Relaxed surfaces of Sc2HfN3 (P-3m1)

Miller indices refer to the conventional cell with roughly a = 3.2 Å, c = 7.8 Å. A slab's termination, or an adsorbate's site, needn't be the most stable one. Unless it was free, the lattice is the bulk crystal's, which may come from another functional.

A (10-12) slab (4 Hf, 12 N and 8 Sc atoms), relaxed in RPBE:
24
Lattice="3.2185 0 0 0 9.6626 0 0 0 21.8671" pbc="T T F"
N 0 3.218 7.531
N 0 6.492 7.527
N 0 9.607 7.507
Sc 1.609 1.644 7.605
Sc 1.609 4.793 7.596
Hf 1.609 8.07 7.633
N 1.609 8.048 9.739
Sc 0 0.04 9.831
N 1.609 1.608 9.774
Sc 0 3.214 9.797
N 1.609 4.843 9.772
Hf 0 6.422 9.824
Sc 1.609 1.582 12.036
Hf 1.609 4.863 12.044
N 0 0.014 12.093
N 0 3.237 12.128
N 0 6.441 12.095
Sc 1.609 8.071 12.07
Hf 0 3.215 14.234
N 1.609 4.792 14.34
Sc 0 6.492 14.271
N 1.609 8.067 14.336
Sc 0 9.641 14.262
N 1.609 1.678 14.36

A (10-12) slab with H added as an adsorbate (1 H, 8 Hf, 24 N and 16 Sc atoms), relaxed in RPBE with the first 24 atoms held:
49
Lattice="6.437 0 0 0 9.6626 0 0 0 21.8671" pbc="T T F"
N 0 3.218 6.281
N 3.219 3.218 6.281
Sc 1.609 4.793 6.346
Sc 4.828 4.793 6.346
N 0 6.492 6.277
N 3.219 6.492 6.277
N 0 9.607 6.257
N 3.219 9.607 6.257
Sc 1.609 1.644 6.355
Sc 4.828 1.644 6.355
Hf 1.609 8.07 6.383
Hf 4.828 8.07 6.383
N 1.609 1.608 8.524
N 4.828 1.608 8.524
Sc 0 3.214 8.547
Sc 3.219 3.214 8.547
N 1.609 4.843 8.522
N 4.828 4.843 8.522
N 1.609 8.048 8.489
N 4.828 8.048 8.489
Sc 0 0.04 8.581
Sc 3.219 0.04 8.581
Hf 0 6.422 8.574
Hf 3.219 6.422 8.574
N 0 0.017 10.848
N 3.218 0.012 10.837
Sc 1.587 1.607 10.81
Sc 4.85 1.607 10.81
N 0 3.254 10.826
Hf 1.584 4.828 10.819
Hf 4.852 4.828 10.819
N 0 6.433 10.847
N 3.218 6.43 10.832
Sc 1.606 8.074 10.823
Sc 4.831 8.074 10.823
N 3.218 3.235 10.891
Hf 3.218 3.212 13.004
Sc 0 6.489 13.033
Sc 3.219 6.488 13.018
Sc 0 9.634 13.025
Sc 3.219 9.646 13.006
N 1.617 1.671 13.089
N 4.82 1.671 13.089
N 1.622 4.799 13.057
N 4.815 4.8 13.057
N 1.609 8.064 13.072
N 4.828 8.064 13.072
Hf 0 3.203 13.282
H 6.436 3.304 15.19

A (10-12) slab with H added as an adsorbate (1 H, 8 Hf, 24 N and 16 Sc atoms), relaxed in RPBE with the first 24 atoms held:
49
Lattice="6.437 0 0 0 9.6626 0 0 0 21.8671" pbc="T T F"
N 0 3.218 6.281
N 3.219 3.218 6.281
Sc 1.609 4.793 6.346
Sc 4.828 4.793 6.346
N 0 6.492 6.277
N 3.219 6.492 6.277
N 0 9.607 6.257
N 3.219 9.607 6.257
Sc 1.609 1.644 6.355
Sc 4.828 1.644 6.355
Hf 1.609 8.07 6.383
Hf 4.828 8.07 6.383
N 1.609 1.608 8.524
N 4.828 1.608 8.524
Sc 0 3.214 8.547
Sc 3.219 3.214 8.547
N 1.609 4.843 8.522
N 4.828 4.843 8.522
N 1.609 8.048 8.489
N 4.828 8.048 8.489
Sc 0 0.04 8.581
Sc 3.219 0.04 8.581
Hf 0 6.422 8.574
Hf 3.219 6.422 8.574
N 0.01 0.011 10.827
N 3.208 0.011 10.827
Sc 1.609 1.611 10.821
Sc 4.828 1.597 10.815
Hf 1.609 4.83 10.824
Hf 4.828 4.834 10.83
N 0.003 6.436 10.828
N 3.216 6.436 10.828
Sc 1.609 8.08 10.82
Sc 4.828 8.071 10.8
N 3.22 3.244 10.928
N 6.435 3.244 10.928
N 4.828 1.569 12.975
N 4.828 4.912 12.963
Sc 3.224 6.499 13.009
Sc 6.432 6.499 13.009
Sc 3.232 9.636 12.997
Sc 6.424 9.636 12.997
N 1.609 4.777 13.122
N 1.609 8.063 13.055
N 4.828 8.069 13.066
N 1.609 1.696 13.153
Hf 3.263 3.206 13.151
Hf 6.392 3.206 13.151
H 4.828 3.258 14.719

A (10-12) slab with N added as an adsorbate (8 Hf, 25 N and 16 Sc atoms), relaxed in RPBE with the first 24 atoms held:
49
Lattice="6.437 0 0 0 9.6626 0 0 0 21.8671" pbc="T T F"
N 0 3.218 6.281
N 3.219 3.218 6.281
Sc 1.609 4.793 6.346
Sc 4.828 4.793 6.346
N 0 6.492 6.277
N 3.219 6.492 6.277
N 0 9.607 6.257
N 3.219 9.607 6.257
Sc 1.609 1.644 6.355
Sc 4.828 1.644 6.355
Hf 1.609 8.07 6.383
Hf 4.828 8.07 6.383
N 1.609 1.608 8.524
N 4.828 1.608 8.524
Sc 0 3.214 8.547
Sc 3.219 3.214 8.547
N 1.609 4.843 8.522
N 4.828 4.843 8.522
N 1.609 8.048 8.489
N 4.828 8.048 8.489
Sc 0 0.04 8.581
Sc 3.219 0.04 8.581
Hf 0 6.422 8.574
Hf 3.219 6.422 8.574
N 3.227 0.008 10.839
N 6.429 0.008 10.839
Sc 1.609 1.604 10.824
Sc 4.828 1.601 10.812
Hf 1.609 4.848 10.813
Hf 4.828 4.847 10.805
N 0.002 6.436 10.84
N 3.216 6.436 10.84
Sc 1.609 8.065 10.807
Sc 4.828 8.068 10.808
N 3.228 3.247 10.881
N 6.428 3.247 10.881
N 1.61 1.587 12.929
N 1.609 4.871 13.024
Sc 0.008 6.486 13.015
Sc 3.21 6.486 13.015
Sc 3.24 9.61 13.017
Sc 6.416 9.61 13.017
N 4.828 1.677 13.091
Hf 0.012 3.215 13.097
Hf 3.205 3.215 13.097
N 4.828 4.776 13.113
N 1.609 8.066 13.08
N 4.828 8.068 13.074
N 1.609 2.208 14.257

A (10-12) slab with N added as an adsorbate (8 Hf, 25 N and 16 Sc atoms), relaxed in RPBE with the first 24 atoms held:
49
Lattice="6.437 0 0 0 9.6626 0 0 0 21.8671" pbc="T T F"
N 0 3.218 6.281
N 3.219 3.218 6.281
Sc 1.609 4.793 6.346
Sc 4.828 4.793 6.346
N 0 6.492 6.277
N 3.219 6.492 6.277
N 0 9.607 6.257
N 3.219 9.607 6.257
Sc 1.609 1.644 6.355
Sc 4.828 1.644 6.355
Hf 1.609 8.07 6.383
Hf 4.828 8.07 6.383
N 1.609 1.608 8.524
N 4.828 1.608 8.524
Sc 0 3.214 8.547
Sc 3.219 3.214 8.547
N 1.609 4.843 8.522
N 4.828 4.843 8.522
N 1.609 8.048 8.489
N 4.828 8.048 8.489
Sc 0 0.04 8.581
Sc 3.219 0.04 8.581
Hf 0 6.422 8.574
Hf 3.219 6.422 8.574
N 0.01 0.028 10.829
N 3.208 0.028 10.829
Sc 1.609 1.568 10.803
Sc 4.828 1.582 10.797
Hf 1.609 4.868 10.804
Hf 4.828 4.864 10.795
N 0.012 6.431 10.838
N 3.206 6.431 10.838
Sc 4.828 8.094 10.824
N 0 3.238 10.887
N 3.218 3.238 10.887
Sc 1.609 8.074 10.851
N 4.828 8.074 12.81
Hf 3.223 3.221 12.99
Hf 6.433 3.221 12.99
N 1.609 1.671 13.126
N 4.828 1.682 13.111
N 1.609 4.81 13.094
N 4.828 4.788 13.089
Sc 3.23 6.507 13.114
Sc 6.426 6.507 13.114
N 1.609 8.075 13.078
Sc 3.222 9.643 13.106
Sc 6.433 9.643 13.106
N 4.828 8.033 14.192
